Relaxed structures: Cd0.125Zn0.875O/ZnO on Cd0.1875Zn0.8125O(0001)

Each layer is strained to the substrate's lattice, and an alloy is one quasirandom cell.

Bulk Cd0.125Zn0.875O, strained in its (0001) plane (Cd0.125Zn0.875O), relaxed in r2SCAN+rVV10:
{"group": "Cm", "cell": {"a": 11.421, "b": 6.594, "c": 10.473, "beta": 90.0}, "sites": [["Cd", "2a", 0.1607, 0.5, 0.6201], ["Cd", "2a", 0.3343, 0.5, 0.8787], ["O", "2a", 0.1547, 0.5, 0.9438], ["O", "2a", 0.1669, 0, 0.4386], ["O", "2a", 0.1676, 0.5, 0.4113], ["O", "2a", 0.1684, 0, 0.9358], ["O", "2a", 0.3314, 0, 0.1902], ["O", "2a", 0.3336, 0, 0.6834], ["O", "2a", 0.3349, 0.5, 0.1821], ["O", "2a", 0.3432, 0.5, 0.6705], ["O", "4b", 0.0762, 0.2318, 0.6945], ["O", "4b", 0.0838, 0.2458, 0.1841], ["O", "4b", 0.4186, 0.2488, 0.4322], ["O", "4b", 0.421, 0.2294, 0.9446], ["Zn", "2a", 0.1657, 0.5, 0.1335], ["Zn", "2a", 0.166, 0, 0.6294], ["Zn", "2a", 0.1681, 0, 0.1253], ["Zn", "2a", 0.3328, 0, 0.3787], ["Zn", "2a", 0.3334, 0, 0.875], ["Zn", "2a", 0.3375, 0.5, 0.3729], ["Zn", "4b", 0.0822, 0.2483, 0.8834], ["Zn", "4b", 0.084, 0.2441, 0.3722], ["Zn", "4b", 0.4167, 0.2452, 0.1319], ["Zn", "4b", 0.418, 0.2468, 0.6225]]}

A superlattice of the two layers (4 Cd, 48 O and 44 Zn atoms), relaxed in r2SCAN:
96
Lattice="6.594 0 0 -3.297 5.7106 0 0 0 30.9771" pbc="T T T"
O 1.781 0.908 0.62
O 4.813 0.908 0.62
O 3.297 3.803 0.691
O 0 3.958 0.662
Cd 0 1.898 1.301
Zn 3.297 1.919 1.313
Zn -1.671 4.783 1.255
Zn 1.671 4.783 1.255
O -1.775 4.854 3.23
O 1.775 4.854 3.23
O 3.297 1.913 3.327
O 0 1.805 3.483
Zn 3.297 3.82 3.896
Zn 1.673 0.954 3.963
Zn 4.921 0.954 3.963
Cd 0 3.892 3.981
O 3.297 3.804 5.892
O 1.658 0.93 5.954
O 4.936 0.93 5.954
O 0 3.797 6.169
Zn 3.297 1.909 6.499
Zn 0 1.857 6.555
Zn -1.685 4.752 6.567
Zn 1.686 4.752 6.567
O 3.297 1.918 8.472
O -1.675 4.75 8.537
O 1.675 4.75 8.538
O 0 1.883 8.557
Zn 1.68 0.947 9.072
Zn 4.915 0.947 9.072
Zn 0 3.815 9.058
Zn 3.297 3.785 9.131
O 1.786 0.896 11.033
O 4.808 0.896 11.033
O 0 3.937 11.047
O 3.297 3.781 11.117
Cd 0 1.883 11.709
Zn 3.297 1.9 11.749
Zn -1.663 4.766 11.658
Zn 1.663 4.766 11.658
O -1.774 4.836 13.639
O 1.774 4.835 13.639
O 3.297 1.899 13.758
O 0 1.781 13.895
Zn 3.297 3.809 14.317
Zn 1.673 0.932 14.385
Zn 4.921 0.932 14.385
Cd 0 3.87 14.386
O 3.297 3.798 16.321
O 1.662 0.924 16.374
O 4.931 0.924 16.374
O 0 3.795 16.578
Zn 3.297 1.902 16.934
Zn 0 1.854 16.956
Zn -1.68 4.748 16.988
Zn 1.68 4.748 16.988
O 0 1.881 18.941
O 3.297 1.903 18.92
O -1.665 4.757 18.962
O 1.664 4.757 18.962
Zn 1.654 0.952 19.505
Zn 4.94 0.952 19.505
Zn 0 3.797 19.471
Zn 3.297 3.793 19.526
O 1.652 0.953 21.483
O 4.942 0.953 21.484
O 0 3.804 21.461
O 3.297 3.802 21.501
Zn 0 1.906 22.033
Zn -1.642 4.758 22.033
Zn 1.641 4.758 22.033
Zn 3.297 1.899 22.053
O 0 1.906 24.015
O 3.297 1.9 24.031
O -1.643 4.761 24.015
O 1.643 4.761 24.015
Zn 1.643 0.951 24.582
Zn 4.951 0.951 24.582
Zn 0 3.806 24.584
Zn 3.297 3.812 24.56
O 3.297 3.816 26.537
O 1.641 0.955 26.563
O 4.953 0.955 26.563
O 0 3.808 26.565
Zn 0 1.91 27.141
Zn 3.297 1.915 27.088
Zn -1.653 4.759 27.115
Zn 1.653 4.759 27.115
O 0 1.919 29.134
O 3.297 1.93 29.06
O -1.659 4.762 29.091
O 1.659 4.762 29.091
Zn 1.674 0.958 29.634
Zn 4.92 0.958 29.634
Zn 0 3.841 29.661
Zn 3.297 3.809 29.672

A superlattice of the two layers (3 Cd, 48 O and 45 Zn atoms), relaxed in r2SCAN:
96
Lattice="6.594 0 0 -3.297 5.7106 0 0 0 30.9771" pbc="T T T"
O 0 1.775 0.66
O 3.297 1.901 0.742
O -1.767 4.832 0.655
O 1.767 4.832 0.655
Zn 1.644 0.956 1.317
Zn 4.95 0.956 1.317
Cd 0 3.816 1.347
Zn 3.297 3.808 1.308
O 1.642 0.944 3.321
O 4.952 0.944 3.321
O 3.297 3.806 3.302
O 0 3.799 3.543
Zn 3.297 1.903 3.879
Zn -1.682 4.765 3.95
Zn 1.682 4.765 3.95
Zn 0 1.866 3.967
O 3.297 1.918 5.861
O -1.672 4.757 5.928
O 1.672 4.757 5.928
O 0 1.888 5.965
Zn 1.682 0.95 6.477
Zn 4.912 0.95 6.477
Zn 0 3.822 6.457
Zn 3.297 3.789 6.521
O 1.785 0.898 8.44
O 4.809 0.898 8.44
O 0 3.94 8.449
O 3.297 3.783 8.514
Cd 0 1.887 9.118
Zn -1.664 4.766 9.065
Zn 1.664 4.766 9.065
Zn 3.297 1.903 9.154
O -1.775 4.837 11.049
O 1.775 4.837 11.049
O 3.297 1.9 11.167
O 0 1.785 11.306
Zn 3.297 3.81 11.734
Zn 1.672 0.934 11.798
Zn 4.922 0.934 11.797
Cd 0 3.874 11.805
O 3.297 3.799 13.743
O 1.662 0.927 13.793
O 4.932 0.927 13.793
O 0 3.797 13.997
Zn 0 1.856 14.381
Zn 3.297 1.902 14.361
Zn -1.68 4.751 14.414
Zn 1.68 4.752 14.414
O 0 1.884 16.372
O 3.297 1.906 16.352
O -1.664 4.759 16.392
O 1.664 4.759 16.392
Zn 1.653 0.954 16.942
Zn 4.941 0.954 16.942
Zn 0 3.799 16.911
Zn 3.297 3.797 16.965
O 1.651 0.954 18.926
O 4.942 0.954 18.926
O 0 3.806 18.907
O 3.297 3.804 18.942
Zn 0 1.907 19.485
Zn 3.297 1.902 19.501
Zn -1.643 4.759 19.486
Zn 1.643 4.759 19.486
O 0 1.906 21.47
O 3.297 1.904 21.483
O -1.647 4.76 21.471
O 1.647 4.76 21.471
Zn 1.645 0.952 22.036
Zn 4.948 0.952 22.036
Zn 0 3.808 22.038
Zn 3.297 3.812 22.033
O 1.644 0.952 24.02
O 4.95 0.952 24.02
O 0 3.809 24.022
O 3.297 3.813 24.019
Zn 0 1.907 24.592
Zn 3.297 1.905 24.567
Zn -1.648 4.76 24.591
Zn 1.647 4.76 24.591
O 3.297 1.906 26.548
O 0 1.91 26.577
O -1.646 4.76 26.576
O 1.646 4.76 26.576
Zn 1.655 0.958 27.125
Zn 4.939 0.958 27.125
Zn 3.297 3.802 27.126
Zn 0 3.811 27.153
O 1.661 0.967 29.105
O 4.933 0.967 29.105
O 0 3.814 29.148
O 3.297 3.794 29.104
Zn 0 1.89 29.664
Zn 3.297 1.907 29.714
Zn -1.668 4.776 29.664
Zn 1.668 4.776 29.664
